Relaxed crystal structures

PrZn3WN5 (P63mc), relaxed in r2SCAN:
{"group": "P6_3mc", "cell": {"a": 6.01, "c": 9.701}, "sites": [["Pr", "2b", "1/3", "2/3", 0], ["Zn", "6c", 0.1664, 0.8336, 0.286], ["W", "2b", "1/3", "2/3", 0.6014], ["N", "2a", 0, 0, 0.3677], ["N", "2b", "1/3", "2/3", 0.4115], ["N", "6c", 0.4994, 0.5006, 0.168]]}

PrZn3WN5 (P21), relaxed in r2SCAN:
{"group": "P2_1", "cell": {"a": 8.242, "b": 6.505, "c": 5.818, "beta": 105.97}, "sites": [["Pr", "2a", 0.8888, 0.25, 0.3221], ["W", "2a", 0.1781, 0.1947, 0.9453], ["Zn", "2a", 0.3967, 0.1386, 0.5273], ["Zn", "2a", 0.244, 0.5057, 0.2853], ["Zn", "2a", 0.4685, 0.478, 0.8746], ["N", "2a", 0.7591, 0.9748, 0.0622], ["N", "2a", -0.0192, 0.1135, 0.7187], ["N", "2a", 0.16, 0.1489, 0.2493], ["N", "2a", 0.336, 0.0245, 0.8595], ["N", "2a", 0.5607, 0.9492, 0.458]]}

PrZn3WN5 (P21), relaxed in r2SCAN:
{"group": "P2_1", "cell": {"a": 9.019, "b": 5.292, "c": 6.053, "beta": 110.22}, "sites": [["Pr", "2a", 0.6197, 0.06, 0.663], ["W", "2a", 0.8103, 0.0761, 0.2487], ["Zn", "2a", 0.0216, 0.0775, 0.8502], ["Zn", "2a", 0.1831, 0.0737, 0.424], ["Zn", "2a", 0.3938, 0.0723, 0.0334], ["N", "2a", 0.8472, -0.0407, 0.5519], ["N", "2a", 0.9744, -0.0361, 0.1431], ["N", "2a", 0.2055, 0.9279, 0.7608], ["N", "2a", 0.3801, 0.0295, 0.354], ["N", "2a", 0.6153, -0.052, 0.0548]]}

PrZn3WN5 (P21), relaxed in r2SCAN:
{"group": "P2_1", "cell": {"a": 6.821, "b": 5.292, "c": 15.183, "beta": 96.57}, "sites": [["Zn", "2a", 0.0156, 0.0786, 0.0585], ["Zn", "2a", 0.5143, 0.0784, 0.0585], ["Zn", "2a", 0.3109, 0.079, 0.2396], ["W", "2a", 0.8107, 0.0782, 0.2379], ["W", "2a", 0.2818, 0.5769, 0.1252], ["Zn", "2a", 0.7812, 0.5781, 0.1226], ["Zn", "2a", 0.5818, 0.579, 0.3146], ["Zn", "2a", 0.078, 0.58, 0.3147], ["Pr", "2a", 0.1115, 0.0811, 0.447], ["Pr", "2a", 0.6109, 0.08, 0.4465], ["N", "2a", 0.0363, 0.4634, 0.0695], ["N", "2a", 0.499, 0.4632, 0.0695], ["N", "2a", 0.3118, 0.4669, 0.2448], ["N", "2a", 0.8136, 0.4303, 0.2497], ["N", "2a", 0.2795, 0.9282, 0.116], ["N", "2a", 0.7806, 0.967, 0.1198], ["N", "2a", 0.5923, 0.9577, 0.2895], ["N", "2a", 1.0554, 0.9584, 0.2898], ["N", "2a", 0.1131, 0.55, 0.4501], ["N", "2a", 0.6121, 0.5446, 0.4492]]}

PrZn3WN5 (Pna21), relaxed in r2SCAN:
{"group": "Pna2_1", "cell": {"a": 5.763, "b": 17.296, "c": 5.492}, "sites": [["Pr", "4a", 0.6581, 0.1888, 0.09], ["W", "4a", 0.1644, -0.0939, 0.0962], ["Zn", "4a", 0.6931, -0.1971, 0.1266], ["Zn", "4a", 0.6649, -0.0115, 0.0897], ["Zn", "4a", 0.1648, 0.0883, 0.0922], ["N", "4a", 0.3252, -0.1887, 0.0539], ["N", "4a", 0.8618, -0.1028, -0.0297], ["N", "4a", 0.3339, -0.0118, -0.043], ["N", "4a", 0.8475, 0.0747, 0.9263], ["N", "4a", 0.2741, 0.1888, -0.0157]]}

PrZn3WN5 (P21), relaxed in r2SCAN:
{"group": "P2_1", "cell": {"a": 9.115, "b": 5.469, "c": 5.748, "beta": 107.73}, "sites": [["Pr", "2a", 0.3811, 0.045, 0.0488], ["W", "2a", 0.8228, 0.0595, 0.2512], ["Zn", "2a", -0.0218, 0.0564, 0.8279], ["Zn", "2a", 0.1945, 0.0533, 0.44], ["Zn", "2a", 0.6006, 0.0692, 0.6098], ["N", "2a", 0.8014, -0.0685, 0.543], ["N", "2a", 0.9914, -0.0713, 0.1674], ["N", "2a", 0.1552, 0.8955, 0.7381], ["N", "2a", 0.3962, -0.0729, 0.4335], ["N", "2a", 0.6384, 0.0056, -0.0021]]}

PrZn3WN5 (P21/c), relaxed in r2SCAN:
{"group": "P2_1/c", "cell": {"a": 6.044, "b": 5.283, "c": 18.271, "beta": 110.42}, "sites": [["Pr", "4e", 0.6551, 0.76, 0.0608], ["W", "4e", 0.2475, 0.8142, 0.1563], ["Zn", "4e", 0.8475, 0.8132, 0.2599], ["Zn", "4e", 0.421, 0.7973, 0.3408], ["Zn", "4e", 0.0302, 0.7986, 0.4446], ["N", "4e", 0.549, 0.6885, 0.1743], ["N", "4e", 0.1404, 0.6997, 0.2367], ["N", "4e", 0.7574, 0.6676, 0.3509], ["N", "4e", 0.3516, 0.746, 0.4388], ["N", "4e", 0.0505, 0.695, 0.0599]]}

PrZn3WN5 (Pna21), relaxed in r2SCAN:
{"group": "Pna2_1", "cell": {"a": 5.996, "b": 17.333, "c": 5.259}, "sites": [["Zn", "4a", 0.6811, 0.2034, 0.1081], ["W", "4a", 0.1579, -0.0882, 0.1295], ["Pr", "4a", 0.6536, -0.1884, 0.097], ["Zn", "4a", 0.6617, 0.0102, 0.1296], ["Zn", "4a", 0.1699, 0.0976, 0.115], ["N", "4a", 0.2654, -0.1813, 0.0045], ["N", "4a", 0.8688, -0.0764, 0.0063], ["N", "4a", 0.3405, -0.0058, 0.0175], ["N", "4a", 0.8413, 0.0997, 0.9815], ["N", "4a", 0.3436, 0.1953, 0.0595]]}

PrZn3WN5 (P1), relaxed in r2SCAN:
{"group": "P1", "cell": {"a": 9.409, "b": 5.767, "c": 5.366, "alpha": 90.34, "beta": 90.54, "gamma": 72.34}, "sites": [["Pr", "1a", 0, 0.417, 0.07], ["Pr", "1a", 0.0024, 0.9878, 0.5698], ["Zn", "1a", 0.2689, 0.435, 0.593], ["Zn", "1a", 0.2178, 0.777, 0.0923], ["Zn", "1a", 0.408, 0.8251, 0.5762], ["W", "1a", 0.4143, 0.1625, 0.0768], ["Zn", "1a", 0.5942, 0.2306, 0.5837], ["Zn", "1a", 0.5805, 0.5769, 0.0845], ["W", "1a", 0.7644, 0.6467, 0.5915], ["Zn", "1a", 0.7833, 0.9938, 0.0808], ["N", "1a", 0.9558, 0.432, 0.5336], ["N", "1a", -0.0039, 1.011, 0.0302], ["N", "1a", 0.2498, 0.4105, -0.0429], ["N", "1a", 0.2324, 0.7467, 0.4553], ["N", "1a", 0.4042, 0.8617, -0.0409], ["N", "1a", 0.4105, 0.1543, 0.4245], ["N", "1a", 0.5869, 0.2346, -0.0339], ["N", "1a", 0.6035, 0.5535, 0.4621], ["N", "1a", 0.7558, 0.6705, 0.9363], ["N", "1a", 0.7597, 0.9454, 0.4579]]}

PrZn3WN5 (Pna21), relaxed in r2SCAN:
{"group": "Pna2_1", "cell": {"a": 5.969, "b": 17.791, "c": 5.345}, "sites": [["Pr", "4a", 0.1836, 0.1027, 0.095], ["W", "4a", 0.1953, -0.0994, 0.127], ["Zn", "4a", 0.579, -0.229, 0.163], ["Zn", "4a", 0.6747, 0.0015, 0.121], ["Zn", "4a", 0.6754, 0.2062, 0.1316], ["N", "4a", 0.29, -0.1953, 0.0092], ["N", "4a", 0.8932, -0.0847, 0.0642], ["N", "4a", 0.3648, -0.0195, 0.9932], ["N", "4a", 0.7842, 0.0996, 0.972], ["N", "4a", 0.3653, 0.2111, 0.0115]]}

PrZn3WN5 (P1), relaxed in r2SCAN:
{"group": "P1", "cell": {"a": 9.089, "b": 5.388, "c": 5.869, "alpha": 90.39, "beta": 108.25, "gamma": 90.12}, "sites": [["Pr", "1a", 0.575, 0.055, 0.645], ["Pr", "1a", 0.8339, 0.5528, 0.5955], ["W", "1a", 0.8151, 0.0658, 0.2431], ["W", "1a", 0.2284, 0.5493, 0.8067], ["Zn", "1a", 0.0382, 0.0562, 0.8795], ["Zn", "1a", 0.1896, 0.0494, 0.4447], ["Zn", "1a", 0.3959, 0.0557, 0.0679], ["Zn", "1a", 1.0331, 0.5575, 0.2063], ["Zn", "1a", 0.6058, 0.5603, 0.9816], ["Zn", "1a", 0.399, 0.5706, 0.3755], ["N", "1a", 0.3615, 0.9288, 0.3522], ["N", "1a", 0.6236, 0.9313, 0.0703], ["N", "1a", 0.8367, 0.0297, 0.5718], ["N", "1a", 0.9858, 0.9248, 0.1723], ["N", "1a", 0.2153, 0.8968, 0.7871], ["N", "1a", 0.5974, 0.5102, 0.64], ["N", "1a", 0.8128, 0.4054, 0.1927], ["N", "1a", 0.0668, 0.4279, 0.9079], ["N", "1a", 0.1998, 0.4279, 0.4958], ["N", "1a", 0.4103, 0.4324, 1.036]]}

PrZn3WN5 (P21), relaxed in r2SCAN:
{"group": "P2_1", "cell": {"a": 5.684, "b": 5.285, "c": 35.967, "beta": 90.38}, "sites": [["Pr", "2a", 0.7788, 0.5402, -0.0011], ["Pr", "2a", 0.2848, 0.5411, 0.0698], ["Pr", "2a", 0.7213, 0.04, 0.0694], ["Pr", "2a", 0.8152, 0.5435, 0.1342], ["W", "2a", 0.3288, 0.5702, 0.1843], ["W", "2a", 0.6634, 0.0675, 0.2741], ["W", "2a", 0.325, 0.5666, 0.3644], ["W", "2a", 0.6682, 0.0667, 0.4549], ["Zn", "2a", 0.1849, 0.0586, 0.129], ["Zn", "2a", 0.6741, 0.0591, 0.1819], ["Zn", "2a", 0.8302, 0.5747, 0.2323], ["Zn", "2a", 0.1648, 0.0682, 0.2269], ["Zn", "2a", 0.3253, 0.5661, 0.2739], ["Zn", "2a", 0.8279, 0.5673, 0.3207], ["Zn", "2a", 0.1616, 0.0656, 0.3181], ["Zn", "2a", 0.6618, 0.0665, 0.3645], ["Zn", "2a", 0.83, 0.5672, 0.4096], ["Zn", "2a", 0.1637, 0.0668, 0.4098], ["Zn", "2a", 0.3316, 0.5664, 0.4548], ["Zn", "2a", 0.8333, 0.5667, 0.5005], ["N", "2a", 0.7939, 0.0214, -0.0017], ["N", "2a", 0.2857, 0.0187, 0.0707], ["N", "2a", 0.7071, 0.5266, 0.0683], ["N", "2a", 0.8314, 0.0077, 0.133], ["N", "2a", 0.2304, 0.4482, 0.1379], ["N", "2a", 0.3309, 0.9224, 0.1806], ["N", "2a", 0.629, 0.4464, 0.1907], ["N", "2a", 0.8243, 0.9568, 0.2317], ["N", "2a", 0.1582, 0.4533, 0.2257], ["N", "2a", 0.3516, 0.9513, 0.273], ["N", "2a", 0.6611, 0.4187, 0.2757], ["N", "2a", 0.8208, 0.9513, 0.317], ["N", "2a", 0.1672, 0.4509, 0.3215], ["N", "2a", 0.3244, 0.9182, 0.3641], ["N", "2a", 0.6362, 0.4513, 0.3649], ["N", "2a", 0.8242, 0.9522, 0.4121], ["N", "2a", 0.169, 0.4521, 0.4072], ["N", "2a", 0.3566, 0.9516, 0.4547], ["N", "2a", 0.6687, 0.4183, 0.455], ["N", "2a", 0.827, 0.9517, 0.4976]]}

PrZn3WN5 (P213), relaxed in r2SCAN:
{"group": "P2_13", "cell": {"a": 8.704}, "sites": [["Pr", "4a", 0.8649, 0.8649, 0.8649], ["W", "4a", 0.2626, 0.2626, 0.2626], ["Zn", "12b", 0.0847, 0.9109, 0.1645], ["N", "4a", 0.1394, 0.1394, 0.1394], ["N", "4a", 0.7104, 0.7104, 0.7104], ["N", "12b", 0.4192, 0.3561, 0.1478]]}

PrZn3WN5 (P21), relaxed in r2SCAN:
{"group": "P2_1", "cell": {"a": 5.785, "b": 5.288, "c": 17.768, "beta": 90.62}, "sites": [["Pr", "2a", 0.2934, 0.541, 0.0005], ["Pr", "2a", 0.8214, 0.5435, 0.1281], ["W", "2a", 0.3324, 0.5711, 0.2294], ["W", "2a", 0.6689, 0.0675, 0.4094], ["Zn", "2a", 0.1804, 0.0584, 0.1196], ["Zn", "2a", 0.6724, 0.0598, 0.2241], ["Zn", "2a", 0.8356, 0.5733, 0.3252], ["Zn", "2a", 0.1666, 0.0688, 0.3146], ["Zn", "2a", 0.3338, 0.5667, 0.4091], ["Zn", "2a", 0.8347, 0.5657, 0.5045], ["N", "2a", 0.2892, 0.0197, 0.0048], ["N", "2a", 0.8324, 0.0077, 0.126], ["N", "2a", 0.2261, 0.4474, 0.1372], ["N", "2a", 0.3336, 0.9234, 0.2216], ["N", "2a", 0.6289, 0.4476, 0.2414], ["N", "2a", 0.8298, 0.9574, 0.3241], ["N", "2a", 0.1612, 0.4552, 0.3126], ["N", "2a", 0.3614, 0.9523, 0.4063], ["N", "2a", 0.6666, 0.4186, 0.4129], ["N", "2a", 0.8279, 0.951, 0.4957]]}

PrZn3WN5 (P21), relaxed in r2SCAN:
{"group": "P2_1", "cell": {"a": 5.623, "b": 5.385, "c": 17.903, "beta": 89.36}, "sites": [["Pr", "2a", 0.286, 0.5413, -0.0014], ["Pr", "2a", 0.1815, 0.04, 0.1287], ["W", "2a", 0.3403, 0.5542, 0.2295], ["W", "2a", 0.6735, 0.0495, 0.4096], ["Zn", "2a", 0.7994, 0.5756, 0.1194], ["Zn", "2a", 0.6837, 0.0511, 0.2269], ["Zn", "2a", 0.8346, 0.5491, 0.3133], ["Zn", "2a", 0.1705, 0.0527, 0.3258], ["Zn", "2a", 0.3355, 0.5501, 0.409], ["Zn", "2a", 0.8313, 0.5527, 0.4971], ["N", "2a", 0.2715, 0.0014, -0.0041], ["N", "2a", 0.1768, 0.507, 0.1392], ["N", "2a", 0.7781, 0.9492, 0.1258], ["N", "2a", 0.353, 0.8926, 0.2416], ["N", "2a", 0.6517, 0.4321, 0.2203], ["N", "2a", 0.8323, 0.9292, 0.3241], ["N", "2a", 0.1758, 0.4258, 0.3132], ["N", "2a", 0.3614, 0.93, 0.413], ["N", "2a", 0.673, 0.3961, 0.4064], ["N", "2a", 0.8287, 0.9343, 0.4954]]}

PrZn3WN5 (P21), relaxed in r2SCAN:
{"group": "P2_1", "cell": {"a": 5.597, "b": 5.338, "c": 36.103, "beta": 89.63}, "sites": [["Pr", "2a", 0.7754, 0.5372, 0.0011], ["Pr", "2a", 0.2689, 0.54, 0.0691], ["Pr", "2a", 0.7165, 0.0379, 0.0703], ["Pr", "2a", 0.1877, 0.0412, 0.1347], ["W", "2a", 0.3441, 0.5541, 0.1844], ["W", "2a", 0.6793, 0.0488, 0.2743], ["W", "2a", 0.3352, 0.5487, 0.3645], ["W", "2a", 0.6719, 0.0487, 0.4549], ["Zn", "2a", 0.7944, 0.5766, 0.1289], ["Zn", "2a", 0.6916, 0.0499, 0.1832], ["Zn", "2a", 0.8382, 0.5483, 0.2264], ["Zn", "2a", 0.1757, 0.0519, 0.2324], ["Zn", "2a", 0.3394, 0.5484, 0.2739], ["Zn", "2a", 0.8376, 0.5506, 0.3188], ["Zn", "2a", 0.1752, 0.0513, 0.3202], ["Zn", "2a", 0.6736, 0.0494, 0.3646], ["Zn", "2a", 0.8352, 0.5499, 0.4093], ["Zn", "2a", 0.1716, 0.0502, 0.4101], ["Zn", "2a", 0.3337, 0.5492, 0.4548], ["Zn", "2a", 0.8317, 0.5503, 0.5], ["N", "2a", 0.7877, 0.0115, -0.0019], ["N", "2a", 0.2736, 0.0077, 0.0685], ["N", "2a", 0.7165, 0.5074, 0.0706], ["N", "2a", 0.1817, 0.5122, 0.139], ["N", "2a", 0.7825, 0.9519, 0.1328], ["N", "2a", 0.3589, 0.8939, 0.1908], ["N", "2a", 0.6567, 0.4327, 0.1798], ["N", "2a", 0.8369, 0.9296, 0.2317], ["N", "2a", 0.1807, 0.4262, 0.2261], ["N", "2a", 0.3659, 0.9294, 0.2758], ["N", "2a", 0.6795, 0.398, 0.2731], ["N", "2a", 0.8343, 0.9335, 0.317], ["N", "2a", 0.1801, 0.433, 0.3218], ["N", "2a", 0.3348, 0.8972, 0.365], ["N", "2a", 0.65, 0.4319, 0.3642], ["N", "2a", 0.8294, 0.9315, 0.4122], ["N", "2a", 0.1778, 0.4314, 0.4072], ["N", "2a", 0.3574, 0.9314, 0.455], ["N", "2a", 0.673, 0.3974, 0.4547], ["N", "2a", 0.8263, 0.9321, 0.4976]]}

PrZn3WN5 (P21), relaxed in r2SCAN:
{"group": "P2_1", "cell": {"a": 9.439, "b": 5.391, "c": 5.951, "beta": 107.98}, "sites": [["Pr", "2a", 0.0002, 0.05, 0.7846], ["W", "2a", 0.7649, 0.0656, 0.1994], ["Zn", "2a", 0.2801, 0.0811, 0.5011], ["Zn", "2a", 0.4163, 0.0588, 0.062], ["Zn", "2a", 0.5835, 0.0664, 0.6141], ["N", "2a", 0.7738, 0.932, 0.4943], ["N", "2a", 0.9501, 0.0056, 0.1505], ["N", "2a", 0.2412, 0.9102, 0.777], ["N", "2a", 0.4081, 0.9273, 0.3606], ["N", "2a", 0.6034, 0.9397, 0.9628]]}

PrZn3WN5 (Ima2), relaxed in r2SCAN:
{"group": "Ima2", "cell": {"a": 6.651, "b": 14.983, "c": 5.296}, "sites": [["Pr", "4a", 0, 0, 0], ["Zn", "4b", 0.25, 0.1177, 0.4846], ["Zn", "8c", 0.023, 0.1974, 0.9526], ["W", "4b", 0.25, 0.6242, 0.9657], ["N", "4b", 0.25, 0.1169, 0.8559], ["N", "4b", 0.25, 0.5095, 0.8465], ["N", "4b", 0.25, 0.6196, 0.3178], ["N", "8c", 0.0115, 0.6769, 0.8385]]}

LuZn3WN5 (Ima2), relaxed in r2SCAN:
{"group": "Ima2", "cell": {"a": 6.333, "b": 14.844, "c": 5.291}, "sites": [["Lu", "4a", 0, 0, 0], ["Zn", "4b", 0.25, 0.1127, 0.4919], ["Zn", "8c", 0.0213, 0.1917, 0.9612], ["W", "4b", 0.25, 0.6217, 0.9675], ["N", "4b", 0.25, 0.105, 0.8633], ["N", "4b", 0.25, 0.51, 0.8188], ["N", "4b", 0.25, 0.609, 0.3219], ["N", "8c", 0.0078, 0.6816, 0.8499]]}

LuZn3WN5 (P21), relaxed in r2SCAN:
{"group": "P2_1", "cell": {"a": 8.888, "b": 5.241, "c": 5.911, "beta": 109.84}, "sites": [["Lu", "2a", 0.6104, 0.06, 0.6464], ["W", "2a", 0.8064, 0.0734, 0.2397], ["Zn", "2a", 0.0101, 0.0723, 0.8421], ["Zn", "2a", 0.1926, 0.0648, 0.4267], ["Zn", "2a", 0.3968, 0.0651, 0.0392], ["N", "2a", 0.8231, -0.0431, 0.5463], ["N", "2a", 0.9816, -0.0393, 0.1553], ["N", "2a", 0.2008, 0.9277, 0.7642], ["N", "2a", 0.3903, -0.021, 0.3626], ["N", "2a", 0.6148, -0.0455, 0.0157]]}
